Relaxed structures: P63/mmc Zr(0001) on P31c Si3N4(10-10)

10 cells of Zr(0001) on 2 of Si3N4(10-10), with [1-100] along [0001]; the film is strained by +0.1% and −4.3% in the plane and +1.2% along its normal. The learned potential PET-MAD placed the film on the substrate, for up to three pairs of terminations. DFT then relaxed up to 6 Å on each side of the interface, with the rest of the substrate held and the rest of the film rigid, and the same atoms of each slab alone.

The interface (N96Si72Zr50), relaxed in r2SCAN+rVV10:
218
Lattice="5.6136 0 0 0 15.4883 0 0 0 44.8" pbc="T T F"
Si 5.57 0.753 6.871
Si 5.57 8.497 6.871
N 1.598 1.053 7.013
N 1.598 8.797 7.013
N 2.188 3.832 7.148
N 2.188 11.576 7.148
N 4.275 1.631 7.343
N 4.275 9.376 7.343
N 0.08 6.882 7.362
N 0.08 14.626 7.362
Si 2.639 2.337 7.495
Si 2.639 10.081 7.495
N 2.951 6.314 7.72
N 2.951 14.058 7.72
Si 1.681 7.311 7.973
Si 1.681 15.055 7.973
Si 2.659 4.718 8.463
Si 4.455 6.425 8.482
Si 2.659 12.462 8.463
Si 4.455 14.169 8.482
Si 4.406 1.581 9.161
N 4.346 4.861 9.158
Si 4.406 9.325 9.161
N 4.346 12.605 9.158
N 2.893 2.305 9.312
N 2.893 10.049 9.312
N 1.585 7.73 9.643
N 1.585 15.474 9.643
N 0.167 2.429 9.65
N 4.462 7.704 9.656
N 0.167 10.174 9.65
N 4.462 15.448 9.656
N 1.467 4.974 9.776
N 1.467 12.718 9.776
Si 5.582 4.106 10.088
Si 5.582 11.85 10.088
Si 1.6 1.611 10.174
Si 1.6 9.356 10.174
Si 1.617 6.413 10.726
Si 1.617 14.157 10.726
Si 4.442 7.4 11.329
Si 4.442 15.145 11.329
N 0.223 6.506 11.748
N 3.018 6.502 11.725
N 0.223 14.25 11.748
N 3.018 14.246 11.725
N 5.298 3.872 11.82
N 5.298 11.616 11.82
N 1.53 1.687 11.895
N 1.53 9.431 11.895
N 4.337 1.158 12.2
N 4.337 8.902 12.2
Si 5.612 2.301 12.471
Si 5.612 10.045 12.471
Si 5.612 5.221 12.855
Si 5.612 12.966 12.855
Si 2.806 1.349 13.021
Si 2.806 9.093 13.021
Si 2.806 6.173 13.405
Si 2.806 13.917 13.405
N 1.53 5.03 13.675
N 1.53 12.774 13.675
N 4.337 5.559 13.98
N 4.337 13.303 13.98
N 2.491 0 14.056
N 2.491 7.744 14.056
N 3.025 2.628 14.178
N 0.218 2.664 14.157
N 0.218 10.409 14.157
N 3.025 10.372 14.178
Si 1.64 3.558 14.592
Si 1.64 11.303 14.592
Si 4.447 2.557 15.17
Si 4.447 10.301 15.17
Si 2.806 0.222 15.742
Si 4.447 5.501 15.713
Si 2.806 7.966 15.742
Si 4.447 13.245 15.713
N 4.337 1.028 15.986
N 4.337 8.772 15.986
N 1.644 3.872 16.291
N 4.45 3.872 16.291
N 0.218 6.324 16.312
N 3.025 6.324 16.27
N 1.644 11.616 16.291
N 4.45 11.616 16.291
N 0.218 14.068 16.312
N 3.025 14.068 16.27
N 1.53 1.028 16.596
N 1.53 8.772 16.596
Si 5.612 0.222 16.841
Si 5.612 7.966 16.841
Si 1.64 5.501 16.869
Si 1.64 13.245 16.869
Si 1.64 2.557 17.413
Si 1.64 10.301 17.413
Si 4.447 3.558 17.991
Si 4.447 11.303 17.991
N 0.218 2.628 18.404
N 3.025 2.664 18.425
N 0.218 10.372 18.404
N 3.025 10.409 18.425
N 5.298 0 18.527
N 5.298 7.744 18.527
N 1.53 5.559 18.602
N 1.53 13.303 18.602
N 4.337 5.03 18.907
N 4.337 12.774 18.907
Si 5.612 6.173 19.178
Si 5.612 13.917 19.178
Si 5.612 1.349 19.562
Si 5.612 9.093 19.562
Si 2.806 5.221 19.727
Si 2.806 12.966 19.727
Si 2.806 2.301 20.111
Si 2.806 10.045 20.111
N 1.53 1.158 20.382
N 1.53 8.902 20.382
N 4.337 1.694 20.686
N 4.324 9.406 20.664
N 2.506 3.891 20.803
N 2.489 11.62 20.751
N 0.218 6.513 20.879
N 3.04 6.483 20.912
N 0.226 14.281 20.851
N 3.034 14.255 20.857
Si 1.647 7.41 21.288
Si 1.647 15.16 21.286
Si 4.459 6.424 21.926
Si 4.451 14.215 21.851
Si 4.447 1.668 22.424
Si 4.462 9.392 22.384
Si 2.832 11.884 22.419
Si 2.796 4.145 22.516
N 4.357 12.684 22.653
N 4.334 4.943 22.85
N 0.253 10.252 22.843
N 3.049 10.232 22.927
N 4.45 0.022 22.979
N 0.209 2.524 23.006
N 3.015 2.482 22.977
N 1.647 7.751 22.977
N 4.455 7.77 23.013
N 1.649 15.461 22.974
N 1.569 12.689 23.279
Si 1.631 9.403 23.416
Si 0.05 11.877 23.439
Si 1.614 1.612 23.47
N 1.549 4.96 23.511
Si 0.003 4.109 23.735
Si 1.652 14.183 24.19
Si 1.63 6.583 24.258
Si 4.402 7.564 24.737
Si 4.435 15.179 24.692
N 1.581 9.487 25.14
N 5.343 11.662 25.089
N 1.589 1.56 25.172
N 0.248 14.348 25.225
N 3.057 14.252 25.243
N 0.267 6.804 25.358
N 2.967 6.754 25.381
N 4.336 9.17 25.43
N 4.359 1.228 25.472
N 5.52 3.843 25.457
Si 0.102 10.183 25.839
Si 2.998 10.269 25.91
Si 0.164 2.17 25.953
Si 2.949 2.174 26.071
Zr 1.633 4.853 26.543
Zr 4.435 12.821 26.531
Zr 1.632 8.08 27.053
Zr 1.604 14.584 27.103
Zr 4.511 6.534 27.322
Zr 4.417 3.8 27.615
Zr 4.363 0.727 27.87
Zr 1.571 11.38 27.904
Zr 4.417 9.505 28.048
Zr 1.48 1.999 28.346
Zr 2.705 6.776 29.79
Zr 5.531 14.378 29.871
Zr 2.706 13.049 29.955
Zr 5.532 5.242 30.072
Zr 2.667 3.869 30.227
Zr 5.399 8.154 30.338
Zr 2.404 9.776 30.314
Zr 5.266 11.442 30.268
Zr 2.532 0.392 30.424
Zr 5.14 2.135 30.445
Zr 4.231 0.485 32.846
Zr 1.425 2.034 32.846
Zr 4.231 3.583 32.846
Zr 1.425 5.131 32.846
Zr 4.231 6.68 32.846
Zr 1.425 8.229 32.846
Zr 4.231 9.778 32.846
Zr 1.425 11.327 32.846
Zr 4.231 12.876 32.846
Zr 1.425 14.424 32.846
Zr 2.457 0.484 35.478
Zr 5.263 2.033 35.478
Zr 2.457 3.582 35.478
Zr 5.263 5.13 35.478
Zr 2.457 6.679 35.478
Zr 5.263 8.228 35.478
Zr 2.457 9.777 35.478
Zr 5.263 11.326 35.478
Zr 2.457 12.875 35.478
Zr 5.263 14.423 35.478
Zr 4.229 0.479 37.928
Zr 1.423 2.027 37.928
Zr 4.229 3.576 37.928
Zr 1.423 5.125 37.928
Zr 4.229 6.674 37.928
Zr 1.423 8.223 37.928
Zr 4.229 9.772 37.928
Zr 1.423 11.32 37.928
Zr 4.229 12.869 37.928
Zr 1.423 14.418 37.928

The strained slab of P63/mmc Zr(0001) alone (Zr50), relaxed in r2SCAN+rVV10:
50
Lattice="5.6136 0 0 0 15.4883 0 0 0 24" pbc="T T F"
Zr 4.419 0.464 6.902
Zr 1.612 2.015 6.902
Zr 4.41 3.56 6.904
Zr 1.611 5.105 6.906
Zr 4.423 6.662 6.9
Zr 1.61 8.208 6.902
Zr 4.418 9.755 6.903
Zr 1.611 11.31 6.902
Zr 4.411 12.856 6.905
Zr 1.615 14.399 6.902
Zr 2.658 0.465 9.35
Zr 2.66 6.661 9.349
Zr 5.465 2.014 9.352
Zr 2.655 3.561 9.359
Zr 5.461 5.111 9.352
Zr 5.466 8.208 9.356
Zr 2.657 9.758 9.352
Zr 5.466 11.307 9.35
Zr 2.658 12.855 9.36
Zr 5.466 14.404 9.352
Zr 4.387 0.464 12.007
Zr 1.581 2.013 12.007
Zr 4.387 3.562 12.007
Zr 1.581 5.11 12.007
Zr 4.387 6.659 12.007
Zr 1.581 8.208 12.007
Zr 4.387 9.757 12.007
Zr 1.581 11.306 12.007
Zr 4.387 12.855 12.007
Zr 1.581 14.403 12.007
Zr 2.613 0.463 14.64
Zr 5.419 2.012 14.64
Zr 2.613 3.561 14.64
Zr 5.419 5.109 14.64
Zr 2.613 6.658 14.64
Zr 5.419 8.207 14.64
Zr 2.613 9.756 14.64
Zr 5.419 11.305 14.64
Zr 2.613 12.854 14.64
Zr 5.419 14.402 14.64
Zr 4.385 0.458 17.089
Zr 1.579 2.006 17.089
Zr 4.385 3.555 17.089
Zr 1.579 5.104 17.089
Zr 4.385 6.653 17.089
Zr 1.579 8.202 17.089
Zr 4.385 9.751 17.089
Zr 1.579 11.299 17.089
Zr 4.385 12.848 17.089
Zr 1.579 14.397 17.089

The interface (N96Si72Zr50), relaxed in r2SCAN+rVV10:
218
Lattice="5.6136 0 0 0 15.4883 0 0 0 46.08" pbc="T T F"
N 0.843 6.242 7.027
N 0.843 13.987 7.027
N 1.518 1.291 7.21
N 1.518 9.035 7.21
N 2.784 3.973 7.608
N 2.784 11.717 7.608
Si 0.678 0.008 7.718
Si 0.678 7.752 7.718
Si 1.839 5.329 7.91
Si 1.839 13.073 7.91
Si 1.753 2.566 8.219
Si 1.753 10.31 8.219
Si 4.159 3.574 8.877
Si 4.159 11.318 8.877
N 0.137 2.799 9.115
N 0.137 10.543 9.115
N 5.445 0 9.261
N 5.445 7.744 9.261
N 3.015 2.407 9.417
N 3.015 10.151 9.417
N 1.544 5.553 9.584
N 1.544 13.297 9.584
N 4.273 5.07 9.782
N 4.273 12.814 9.782
Si 5.596 6.179 10.038
Si 5.596 13.924 10.038
Si 5.58 1.431 10.306
Si 5.58 9.175 10.306
Si 2.796 5.232 10.701
Si 2.796 12.976 10.701
Si 2.785 2.238 11.067
Si 2.785 9.982 11.067
N 1.443 1.181 11.279
N 1.443 8.926 11.279
N 4.348 1.651 11.566
N 4.348 9.395 11.566
N 2.494 3.848 11.671
N 0.181 6.541 11.725
N 2.494 11.592 11.671
N 0.181 14.285 11.725
N 2.994 6.516 11.82
N 2.994 14.26 11.82
Si 1.587 7.454 12.182
Si 1.587 15.198 12.182
Si 4.447 6.429 12.767
Si 4.447 14.173 12.767
Si 4.447 1.629 13.31
Si 2.806 4.094 13.339
Si 4.447 9.373 13.31
Si 2.806 11.838 13.339
N 4.337 4.9 13.583
N 4.337 12.644 13.583
N 1.644 0 13.888
N 4.45 0 13.888
N 0.218 2.452 13.909
N 3.025 2.452 13.867
N 1.644 7.744 13.888
N 4.45 7.744 13.888
N 0.218 10.196 13.909
N 3.025 10.196 13.867
N 1.53 4.9 14.193
N 1.53 12.644 14.193
Si 5.612 4.094 14.438
Si 5.612 11.838 14.438
Si 1.64 1.629 14.466
Si 1.64 9.373 14.466
Si 1.64 6.429 15.01
Si 1.64 14.173 15.01
Si 4.447 7.431 15.588
Si 4.447 15.175 15.588
N 0.218 6.5 16.001
N 3.025 6.536 16.022
N 0.218 14.244 16.001
N 3.025 14.281 16.022
N 5.298 3.872 16.124
N 5.298 11.616 16.124
N 1.53 1.687 16.199
N 1.53 9.431 16.199
N 4.337 1.158 16.504
N 4.337 8.902 16.504
Si 5.612 2.301 16.775
Si 5.612 10.045 16.775
Si 5.612 5.221 17.159
Si 5.612 12.966 17.159
Si 2.806 1.349 17.325
Si 2.806 9.093 17.325
Si 2.806 6.173 17.709
Si 2.806 13.917 17.709
N 1.53 5.03 17.979
N 1.53 12.774 17.979
N 4.337 5.559 18.284
N 4.337 13.303 18.284
N 2.491 0 18.36
N 2.491 7.744 18.36
N 3.025 2.628 18.482
N 0.218 2.664 18.461
N 0.218 10.409 18.461
N 3.025 10.372 18.482
Si 1.64 3.558 18.895
Si 1.64 11.303 18.895
Si 4.447 2.557 19.474
Si 4.447 10.301 19.474
Si 2.806 0.222 20.046
Si 4.447 5.501 20.017
Si 2.806 7.966 20.046
Si 4.447 13.245 20.017
N 4.337 1.028 20.29
N 4.337 8.772 20.29
N 1.644 3.872 20.595
N 4.45 3.872 20.595
N 0.218 6.324 20.616
N 3.025 6.324 20.574
N 1.644 11.616 20.595
N 4.45 11.616 20.595
N 0.218 14.068 20.616
N 3.025 14.068 20.574
N 1.53 1.028 20.9
N 1.53 8.772 20.9
Si 5.612 0.222 21.145
Si 5.612 7.966 21.145
Si 1.64 5.501 21.173
Si 1.64 13.245 21.173
Si 1.664 2.556 21.712
Si 1.623 10.304 21.708
Si 4.471 3.558 22.297
Si 4.424 11.307 22.302
N 0.25 2.633 22.704
N 3.05 2.65 22.729
N 0.204 10.376 22.698
N 2.999 10.407 22.719
N 5.31 0 22.832
N 5.31 7.745 22.84
N 1.567 5.552 22.908
N 1.472 13.286 22.903
N 4.38 5.039 23.201
N 4.277 12.775 23.228
Si 0.049 6.18 23.49
Si 5.564 13.913 23.501
Si 0.058 1.343 23.846
Si 5.609 9.107 23.868
Si 2.862 5.262 24.023
Si 2.729 12.97 24.042
Si 2.852 2.254 24.412
Si 2.752 10.054 24.398
N 1.55 1.153 24.731
N 1.503 8.901 24.722
N 4.314 9.529 24.946
N 4.404 1.681 24.963
N 2.627 3.869 25.063
N 2.395 11.607 25.059
N 0.281 6.504 25.174
N 3.074 6.56 25.165
N 0.102 14.258 25.211
N 2.9 14.268 25.162
Si 1.669 7.449 25.748
Si 1.525 15.162 25.804
Si 4.497 6.583 26.148
Si 4.283 14.153 26.168
Si 4.777 1.555 26.649
Si 3.006 4.158 26.696
Si 4.464 9.627 26.671
Si 2.43 11.753 26.794
N 4.401 5.239 27.24
N 4.741 7.938 27.221
N 4.026 12.712 27.166
N 4.171 0.005 27.303
N 2.853 10.066 27.304
N 3.792 2.79 27.413
Zr 0.238 12.406 28.429
Zr 0.157 3.402 28.451
Zr 0.742 9.455 28.451
Zr 0.387 6.476 28.619
Zr 2.894 13.989 28.644
Zr 0.311 0.152 28.716
Zr 3.164 7.946 28.765
Zr 2.979 1.52 28.909
Zr 3.094 4.791 29.12
Zr 3.594 10.859 29.213
Zr 4.837 13.963 31.124
Zr 4.931 1.729 31.236
Zr 4.883 7.89 31.202
Zr 2.008 3.114 31.349
Zr 5.079 4.802 31.303
Zr 2.049 12.552 31.311
Zr 2.135 0.018 31.392
Zr 2.073 6.401 31.437
Zr 2.112 9.323 31.403
Zr 5.173 10.938 31.444
Zr 0.389 0.106 33.971
Zr 3.196 1.655 33.971
Zr 0.389 3.204 33.971
Zr 3.196 4.753 33.971
Zr 0.389 6.302 33.971
Zr 3.196 7.85 33.971
Zr 0.389 9.399 33.971
Zr 3.196 10.948 33.971
Zr 0.389 12.497 33.971
Zr 3.196 14.046 33.971
Zr 2.164 0.105 36.603
Zr 4.971 1.654 36.603
Zr 2.164 3.203 36.603
Zr 4.971 4.752 36.603
Zr 2.164 6.301 36.603
Zr 4.971 7.849 36.603
Zr 2.164 9.398 36.603
Zr 4.971 10.947 36.603
Zr 2.164 12.496 36.603
Zr 4.971 14.045 36.603
Zr 0.391 0.1 39.053
Zr 3.198 1.649 39.053
Zr 0.391 3.198 39.053
Zr 3.198 4.746 39.053
Zr 0.391 6.295 39.053
Zr 3.198 7.844 39.053
Zr 0.391 9.393 39.053
Zr 3.198 10.942 39.053
Zr 0.391 12.491 39.053
Zr 3.198 14.039 39.053
